Relaxed structures: Pnma NaMgF3(010) on I4/mcm Ba3SiO5(110)

2 cells of NaMgF3(010) on 1 of Ba3SiO5(110), with [10-1] along [1-11]; the film is strained by +3.3% and −2.7% in the plane and +0.0% along its normal. The learned potential PET-MAD placed the film on the substrate, for up to three pairs of terminations. DFT then relaxed up to 6 Å on each side of the interface, with the rest of the substrate held and the rest of the film rigid, and the same atoms of each slab alone.

The interface (24 Ba, 60 F, 20 Mg, 20 Na, 40 O and 8 Si atoms), relaxed in r2SCAN+rVV10:
172
Lattice="7.6082 0 0 -0.6962 7.5763 0 0 0 51.84" pbc="T T F"
Ba 1.722 1.895 6.561
O 6.518 4.481 6.978
O 3.862 6.892 6.976
Si 3.742 0.054 8.145
O 3.803 1.718 8.106
O 7.258 2.069 8.101
O 1.365 3.944 8.114
Ba 4.003 4.388 8.114
Ba 6.361 6.976 8.109
O 1.393 7.417 8.101
Si -0.288 3.734 8.15
O 6.668 4.319 9.554
O 3.689 7.037 9.551
Ba 1.728 1.893 10.118
Ba 5.532 1.896 10.737
O 3.5 3.836 10.7
Ba 1.38 5.682 10.734
O 6.867 7.53 10.697
Ba 5.183 5.685 11.45
O 3.077 0.663 12.041
O 0.379 3.125 12.041
Si 3.804 0 13.354
O 5.416 0.307 13.354
Ba 0.471 0.517 13.354
Ba 2.984 3.271 13.354
O 5.648 3.481 13.354
Si -0.348 3.788 13.354
O -0.19 5.422 13.354
O 2.949 5.943 13.354
O 3.077 0.663 14.668
O 0.379 3.125 14.668
Ba 5.184 5.682 15.219
O 0 0 15.918
Ba 5.532 1.894 15.918
O 3.456 3.788 15.918
Ba 1.38 5.682 15.918
Ba 1.728 1.894 16.618
O 6.533 4.451 17.169
O 3.835 6.913 17.169
Si 3.804 0 18.482
O 3.963 1.633 18.482
O 7.101 2.155 18.482
Si -0.348 3.788 18.482
O 1.264 4.096 18.482
Ba 3.927 4.305 18.482
Ba 6.44 7.059 18.482
O 1.496 7.269 18.482
O 6.533 4.451 19.796
O 3.835 6.913 19.796
Ba 1.728 1.894 20.346
O 0.037 0.028 21.039
Ba 5.537 1.895 21.046
O 3.427 3.752 21.047
Ba 1.375 5.685 21.044
Ba 5.197 5.686 21.712
O 3.042 0.716 22.433
O 0.412 3.114 22.425
O 2.989 5.88 23.446
O 5.479 0.269 23.482
O 5.573 3.52 23.471
O -0.245 5.478 23.527
Si 7.17 3.852 23.612
Si 3.182 7.5 23.591
Ba 0.529 0.594 23.692
Ba 2.946 3.249 23.65
O 3.38 0.352 25.083
O 0.069 3.348 25.081
Ba 5.175 5.755 25.493
Ba 5.441 1.902 25.899
Ba 1.32 5.66 25.895
O 3.687 3.878 26.096
O -0.627 7.451 26.062
F 5.534 0.047 27.791
F 6.669 5.327 27.769
F 3.252 1.612 27.919
Mg 3.354 3.557 27.998
F 1.429 3.993 27.977
Mg 6.856 7.372 28.008
Mg 7.249 3.591 28.379
Mg 3.046 7.427 28.397
F 5.346 3.192 28.482
F 3.478 5.541 28.523
F 1.164 6.974 28.497
F -0.013 1.712 28.563
Na 1.815 1.434 30.035
Na 5.227 5.167 30.041
F 6.392 7.104 30.032
Na 5.808 1.526 30.131
F 2.992 3.356 30.072
Na 1.665 5.282 30.102
F 3.949 0.315 30.209
F -0.245 4.118 30.194
F 0.129 1.714 31.595
F 5.293 3.179 31.632
F 3.588 5.505 31.624
F 1.138 6.973 31.6
Mg 3.386 3.57 32.001
Mg 6.838 7.353 31.978
Mg 7.172 3.582 32.053
Mg 3.019 7.367 32.057
F 5.631 0.168 32.405
F 3.162 1.657 32.434
F 1.474 3.952 32.401
F 6.625 5.448 32.436
F 0.397 0.031 33.922
Na 5.118 1.839 33.92
Na 1.46 1.991 33.922
F 6.971 3.079 33.923
F 3.853 3.819 33.922
Na 0.965 5.628 33.92
Na 4.916 5.779 33.922
F 2.819 6.867 33.923
F 5.618 0.168 35.419
F 3.162 1.648 35.424
F 1.466 3.956 35.419
F 6.618 5.436 35.424
Mg 3.375 3.57 35.809
Mg 7.179 3.57 35.81
Mg 3.027 7.358 35.81
Mg 6.831 7.358 35.809
F 0.13 1.704 36.195
F 5.284 3.185 36.199
F 3.586 5.492 36.195
F 1.132 6.973 36.199
F 3.931 0.274 37.696
Na 1.833 1.36 37.695
Na 5.784 1.513 37.697
F 2.897 3.32 37.696
F -0.221 4.062 37.696
Na 5.289 5.148 37.695
Na 1.632 5.301 37.697
F 6.353 7.108 37.696
F 0.129 1.705 39.198
F 5.283 3.185 39.196
F 3.585 5.493 39.198
F 1.131 6.973 39.196
Mg 3.374 3.571 39.585
Mg 7.178 3.572 39.584
Mg 3.026 7.36 39.584
Mg 6.83 7.359 39.585
F 5.618 0.168 39.974
F 3.163 1.649 39.969
F 1.466 3.956 39.974
F 6.619 5.437 39.969
F 0.388 0.028 41.484
Na 5.105 1.841 41.466
Na 1.451 2.002 41.464
F 6.975 3.081 41.485
F 3.844 3.816 41.484
Na 0.953 5.629 41.466
Na 4.907 5.79 41.464
F 2.822 6.869 41.485
F 5.618 0.195 42.998
F 3.135 1.645 42.995
F 1.466 3.983 42.998
F 6.591 5.433 42.995
Mg 3.384 3.574 43.388
Mg 7.175 3.56 43.388
Mg 3.023 7.348 43.388
Mg 6.84 7.362 43.388
F 0.16 1.709 43.755
F 5.281 3.152 43.755
F 3.616 5.497 43.755
F 1.128 6.94 43.755
Na 1.959 1.425 45.11
Na 5.728 1.384 45.109
Na 1.576 5.172 45.109
Na 5.415 5.213 45.11
F 3.852 0.218 45.28
F 2.953 3.399 45.281
F -0.3 4.006 45.28
F 6.409 7.187 45.281

The strained slab of Pnma NaMgF3(010) alone (60 F, 20 Mg and 20 Na atoms), relaxed in r2SCAN+rVV10:
100
Lattice="7.6082 0 0 -0.6962 7.5763 0 0 0 30.72" pbc="T T F"
F 5.635 0.042 6.618
F 3.284 1.635 6.619
F 1.483 3.83 6.618
F 6.74 5.423 6.619
Mg 3.328 3.491 7.084
Mg 7.248 3.617 7.084
Mg 6.784 7.279 7.084
Mg 3.095 7.405 7.084
F -0.013 1.681 7.357
F 5.288 3.322 7.356
F 3.443 5.469 7.357
F 1.136 7.11 7.356
Na 1.782 1.353 8.881
Na 5.779 1.564 8.88
Na 5.238 5.141 8.881
Na 1.626 5.352 8.88
F 3.944 0.281 8.966
F 2.891 3.298 8.966
F -0.208 4.069 8.966
F 6.347 7.087 8.966
F 0.11 1.705 10.437
F 5.275 3.197 10.435
F 3.566 5.493 10.437
F 1.123 6.985 10.435
Mg 3.363 3.571 10.858
Mg 7.171 3.575 10.858
Mg 3.019 7.363 10.858
Mg 6.819 7.359 10.858
F 5.611 0.157 11.262
F 3.167 1.648 11.261
F 1.459 3.945 11.262
F 6.623 5.437 11.261
F 0.39 0.028 12.754
Na 5.11 1.837 12.753
Na 1.452 1.988 12.754
F 6.964 3.076 12.755
F 3.846 3.817 12.754
Na 0.958 5.625 12.753
Na 4.908 5.777 12.754
F 2.812 6.865 12.755
F 5.611 0.165 14.251
F 3.155 1.645 14.256
F 1.459 3.954 14.251
F 6.611 5.433 14.256
Mg 3.368 3.567 14.641
Mg 7.172 3.567 14.642
Mg 3.02 7.356 14.642
Mg 6.824 7.356 14.641
F 0.122 1.702 15.027
F 5.276 3.182 15.031
F 3.578 5.49 15.027
F 1.124 6.971 15.031
F 3.924 0.272 16.528
Na 1.825 1.357 16.527
Na 5.777 1.51 16.529
F 2.89 3.318 16.529
F -0.228 4.06 16.528
Na 5.281 5.146 16.527
Na 1.625 5.299 16.529
F 6.346 7.106 16.529
F 0.121 1.702 18.03
F 5.276 3.183 18.028
F 3.577 5.491 18.03
F 1.124 6.971 18.028
Mg 3.366 3.568 18.417
Mg 7.171 3.57 18.416
Mg 3.019 7.358 18.416
Mg 6.822 7.357 18.417
F 5.61 0.165 18.807
F 3.156 1.646 18.802
F 1.458 3.953 18.807
F 6.612 5.434 18.802
F 0.38 0.025 20.316
Na 5.098 1.838 20.299
Na 1.444 1.999 20.296
F 6.967 3.079 20.317
F 3.836 3.813 20.316
Na 0.946 5.626 20.299
Na 4.9 5.787 20.296
F 2.815 6.867 20.317
F 5.61 0.193 21.83
F 3.128 1.643 21.828
F 1.458 3.981 21.83
F 6.584 5.431 21.828
Mg 3.377 3.571 22.22
Mg 7.168 3.557 22.22
Mg 3.015 7.345 22.22
Mg 6.833 7.36 22.22
F 0.152 1.707 22.587
F 5.273 3.15 22.587
F 3.608 5.495 22.587
F 1.121 6.938 22.587
Na 1.952 1.422 23.943
Na 5.721 1.381 23.941
Na 1.568 5.17 23.941
Na 5.408 5.21 23.943
F 3.844 0.216 24.113
F 2.946 3.397 24.113
F -0.308 4.004 24.113
F 6.402 7.185 24.113

The interface (24 Ba, 60 F, 20 Mg, 20 Na, 40 O and 8 Si atoms), relaxed in r2SCAN+rVV10:
172
Lattice="7.6082 0 0 -0.6962 7.5763 0 0 0 51.84" pbc="T T F"
O 0.164 0.167 6.648
O 3.296 3.608 6.647
Ba 5.532 1.893 6.807
Ba 1.382 5.68 6.808
Ba 1.726 1.891 7.338
O 6.818 4.181 7.641
O 3.543 7.176 7.64
Ba 3.96 4.34 9.03
Ba 6.409 7.023 9.031
Si 3.744 0.053 9.129
Si -0.29 3.731 9.129
O 3.945 1.676 9.243
O 7.125 2.106 9.242
O 1.308 4.08 9.241
O 1.449 7.285 9.244
O 6.48 4.493 10.302
O 3.884 6.863 10.3
Ba 1.728 1.894 11.023
O 0 0 11.685
Ba 5.532 1.894 11.685
O 3.456 3.788 11.685
Ba 1.38 5.682 11.685
Ba 5.184 5.682 12.385
O 3.077 0.663 12.935
O 0.379 3.125 12.935
Si 3.804 0 14.249
O 5.416 0.307 14.249
Ba 0.471 0.517 14.249
Ba 2.984 3.271 14.249
O 5.648 3.481 14.249
Si -0.348 3.788 14.249
O -0.19 5.422 14.249
O 2.949 5.943 14.249
O 3.077 0.663 15.563
O 0.379 3.125 15.563
Ba 5.184 5.682 16.113
O 0 0 16.813
Ba 5.532 1.894 16.813
O 3.456 3.788 16.813
Ba 1.38 5.682 16.813
Ba 1.728 1.894 17.513
O 6.533 4.451 18.063
O 3.835 6.913 18.063
Si 3.804 0 19.377
O 3.963 1.633 19.377
O 7.101 2.155 19.377
Si -0.348 3.788 19.377
O 1.264 4.096 19.377
Ba 3.927 4.305 19.377
Ba 6.44 7.059 19.377
O 1.496 7.269 19.377
O 6.533 4.451 20.691
O 3.835 6.913 20.691
Ba 1.724 1.883 21.272
O 0.106 0.047 21.99
Ba 5.576 1.924 21.984
O 3.415 3.673 22.003
Ba 1.352 5.713 22.009
Ba 5.229 5.695 22.556
O 0.415 3.16 23.332
O 2.891 0.775 23.63
O 5.491 0.24 24.156
O 3.079 5.867 24.181
O 5.554 3.594 24.347
Ba 2.944 3.306 24.483
Si 7.165 3.873 24.543
O -0.329 5.512 24.489
Si 3.235 7.469 24.535
Ba 0.41 0.589 24.718
O 0.106 3.246 25.936
O 3.767 0.052 26.133
Ba 5.048 5.612 26.148
F 6.813 1.095 27.54
F 4.996 3.401 27.565
F 2.839 5.02 27.593
F 0.788 7.303 27.729
Mg 7.036 3.044 27.783
Mg 2.693 7.087 27.962
Mg 3.192 3.21 28.274
F 6.885 5.145 28.329
Mg 6.683 7.086 28.411
F 1.281 2.92 28.535
F 4.72 6.719 28.573
F 3.55 1.37 28.676
F 6.509 2.957 29.923
Na 1.149 4.767 29.915
Na 5.33 1.052 30.029
Na 5.223 4.934 30.048
F 2.267 6.71 29.983
Na 1.779 1.211 30.081
F 3.358 3.78 30.091
F 7.516 0.054 30.174
F 1.231 2.857 31.544
F 7.111 5.156 31.484
F 4.682 6.632 31.533
F 3.656 1.354 31.562
Mg 6.929 3.213 31.891
Mg 2.76 6.987 31.908
Mg 3.117 3.238 31.964
Mg 6.562 7.021 31.991
F 5.029 3.603 32.306
F 6.706 1.314 32.361
F 2.573 5.088 32.37
F 0.862 7.374 32.356
Na 1.052 1.487 33.84
Na 5.002 1.639 33.841
F 2.906 2.727 33.842
F -0.212 3.467 33.842
Na 4.508 5.275 33.84
Na 0.85 5.427 33.841
F 6.362 6.515 33.842
F 3.244 7.255 33.842
F 6.705 1.295 35.344
F 5.009 3.603 35.339
F 2.553 5.083 35.344
F 0.857 7.392 35.339
Mg 3.114 3.217 35.729
Mg 6.918 3.217 35.728
Mg 2.765 7.006 35.728
Mg 6.57 7.006 35.729
F 3.672 1.352 36.114
F 1.218 2.832 36.118
F 7.128 5.14 36.114
F 4.674 6.62 36.118
Na 5.375 1.007 37.614
Na 1.719 1.16 37.617
F 6.44 2.968 37.616
F 3.322 3.71 37.616
Na 1.223 4.795 37.614
Na 5.175 4.949 37.617
F 2.288 6.756 37.616
F 6.778 7.498 37.616
F 3.671 1.353 39.118
F 1.218 2.833 39.115
F 7.128 5.141 39.118
F 4.674 6.621 39.115
Mg 3.113 3.22 39.503
Mg 6.916 3.218 39.504
Mg 2.764 7.007 39.504
Mg 6.569 7.008 39.503
F 6.706 1.296 39.889
F 5.008 3.603 39.894
F 2.554 5.084 39.889
F 0.856 7.391 39.894
Na 1.04 1.488 41.386
Na 4.994 1.649 41.383
F 2.909 2.729 41.404
F -0.222 3.463 41.404
Na 4.496 5.276 41.386
Na 0.842 5.437 41.383
F 6.365 6.517 41.404
F 3.234 7.251 41.404
F 6.678 1.293 42.915
F 5.008 3.631 42.917
F 2.526 5.081 42.915
F 0.856 7.419 42.917
Mg 3.109 3.207 43.307
Mg 6.927 3.221 43.307
Mg 2.775 7.01 43.307
Mg 6.565 6.995 43.307
F 3.702 1.357 43.674
F 1.215 2.8 43.674
F -0.45 5.145 43.674
F 4.671 6.588 43.674
Na 1.662 1.031 45.029
Na 5.502 1.072 45.03
Na 5.118 4.819 45.029
Na 1.35 4.86 45.03
F 6.495 3.046 45.201
F 3.242 3.654 45.2
F 2.343 6.835 45.201
F 6.698 7.442 45.2

The interface (24 Ba, 60 F, 20 Mg, 20 Na, 40 O and 8 Si atoms), relaxed in r2SCAN+rVV10:
172
Lattice="7.6082 0 0 -0.6962 7.5763 0 0 0 53.76" pbc="T T F"
O -0.023 0.604 7.259
Ba 5.591 1.743 7.437
Ba 1.767 1.782 7.866
O 3.814 7.181 8.408
O 6.285 4.064 8.453
Ba 6.555 6.837 9.524
O 1.196 3.895 9.581
Si 7.189 3.6 9.73
Si 3.809 0.111 9.781
O 3.932 1.762 9.834
Ba 3.792 4.44 9.778
O 1.499 7.402 9.831
O 7.095 1.96 9.883
O 6.563 4.377 11.039
O 3.868 6.948 11.031
Ba 1.687 1.885 11.627
O 3.416 3.888 12.241
Ba 5.557 1.844 12.259
Ba 1.328 5.705 12.347
O 6.917 7.499 12.327
Ba 5.184 5.682 13.017
O 3.077 0.663 13.568
O 0.379 3.125 13.568
Si 3.804 0 14.881
O 5.416 0.307 14.881
Ba 0.471 0.517 14.881
Ba 2.984 3.271 14.881
O 5.648 3.481 14.881
Si -0.348 3.788 14.881
O -0.19 5.422 14.881
O 2.949 5.943 14.881
O 3.077 0.663 16.195
O 0.379 3.125 16.195
Ba 5.184 5.682 16.745
O 0 0 17.445
Ba 5.532 1.894 17.445
O 3.456 3.788 17.445
Ba 1.38 5.682 17.445
Ba 1.728 1.894 18.145
O 6.533 4.451 18.695
O 3.835 6.913 18.695
Si 3.804 0 20.009
O 3.963 1.633 20.009
O 7.101 2.155 20.009
Si -0.348 3.788 20.009
O 1.264 4.096 20.009
Ba 3.927 4.305 20.009
Ba 6.44 7.059 20.009
O 1.496 7.269 20.009
O 6.533 4.451 21.323
O 3.835 6.913 21.323
Ba 1.728 1.894 21.873
Ba 5.42 1.869 22.506
O 3.409 3.741 22.532
O 7.56 0.165 22.647
Ba 1.424 5.6 22.685
Ba 5.173 5.652 23.253
O 2.939 0.592 23.775
O 0.707 3.232 24.504
O 5.705 3.535 24.816
O 5.342 0.276 24.941
O 2.964 5.847 24.93
Si 3.056 7.478 25.017
Ba 0.314 0.681 25.062
O -0.333 5.614 25.193
Ba 3.254 3.03 25.356
Si 7.154 3.968 25.393
O 3.058 0.417 26.401
O -0.335 3.728 27.023
Ba 5.096 5.884 27.017
Ba 1.448 5.77 27.301
O 3.424 4.332 27.44
F 5.754 0.353 28.841
F 6.827 5.84 28.962
Mg 7.203 3.746 29.097
F 3.169 1.979 29.218
Mg 3.393 3.86 29.304
F 1.435 4.237 29.401
Mg 3.886 0.289 29.524
Mg 7.552 0.077 29.641
F 5.343 3.666 29.637
F 3.53 5.96 29.677
F 1.198 7.372 29.69
F 0.041 1.966 29.794
Na 1.91 1.907 31.275
F 3.159 3.775 31.331
F -0.322 4.344 31.324
Na 5.231 5.38 31.294
Na 1.598 5.581 31.289
F 4.093 0.706 31.378
Na 5.863 2.091 31.356
F 6.288 7.39 31.408
F 0.174 2.075 32.823
F 1.179 7.375 32.76
F 5.327 3.556 32.948
F 3.639 5.895 32.871
Mg 3.774 0.177 33.246
Mg 7.221 3.959 33.246
Mg 7.569 0.162 33.261
Mg 3.431 3.971 33.265
F 3.184 2.041 33.627
F 1.515 4.338 33.585
F 5.67 0.553 33.693
F 6.714 5.821 33.679
F 0.448 0.421 35.153
Na 5.168 2.229 35.151
Na 1.51 2.381 35.152
F 7.022 3.469 35.153
F 3.904 4.209 35.153
Na 1.016 6.017 35.151
Na 4.966 6.169 35.152
F 2.869 7.257 35.153
F 5.669 0.557 36.65
F 1.517 4.346 36.65
F 3.213 2.037 36.655
F 6.669 5.826 36.655
Mg 3.774 0.172 37.04
Mg 7.578 0.172 37.039
Mg 3.425 3.96 37.039
Mg 7.23 3.96 37.04
F 0.18 2.094 37.425
F 5.334 3.575 37.429
F 3.636 5.882 37.425
F 1.182 7.363 37.429
F 3.982 0.664 38.927
Na 1.883 1.75 38.925
Na 5.835 1.903 38.928
F 2.947 3.71 38.927
F -0.17 4.452 38.927
Na 5.339 5.538 38.925
Na 1.683 5.691 38.928
F 6.404 7.498 38.927
F 0.179 2.095 40.429
F 5.334 3.575 40.426
F 3.635 5.883 40.429
F 1.182 7.363 40.426
Mg 3.773 0.174 40.814
Mg 7.576 0.172 40.815
Mg 3.424 3.961 40.815
Mg 7.229 3.962 40.814
F 5.668 0.557 41.205
F 3.214 2.038 41.2
F 1.516 4.345 41.205
F 6.67 5.826 41.2
F 0.438 0.417 42.715
Na 5.156 2.23 42.697
Na 1.502 2.391 42.694
F 7.025 3.471 42.715
F 3.894 4.205 42.715
Na 1.004 6.019 42.697
Na 4.957 6.179 42.694
F 2.873 7.259 42.715
F 5.668 0.585 44.228
F 3.186 2.035 44.226
F 1.516 4.373 44.228
F 6.642 5.823 44.226
Mg 3.769 0.161 44.618
Mg 7.587 0.176 44.618
Mg 7.225 3.95 44.618
Mg 3.435 3.964 44.618
F 0.21 2.099 44.985
F 5.331 3.542 44.985
F 3.666 5.887 44.985
F 1.179 7.33 44.985
Na 2.01 1.814 46.341
Na 5.778 1.774 46.34
Na 1.626 5.562 46.34
Na 5.466 5.602 46.341
F 7.156 0.001 46.512
F 3.902 0.608 46.511
F 3.003 3.789 46.512
F -0.25 4.396 46.511
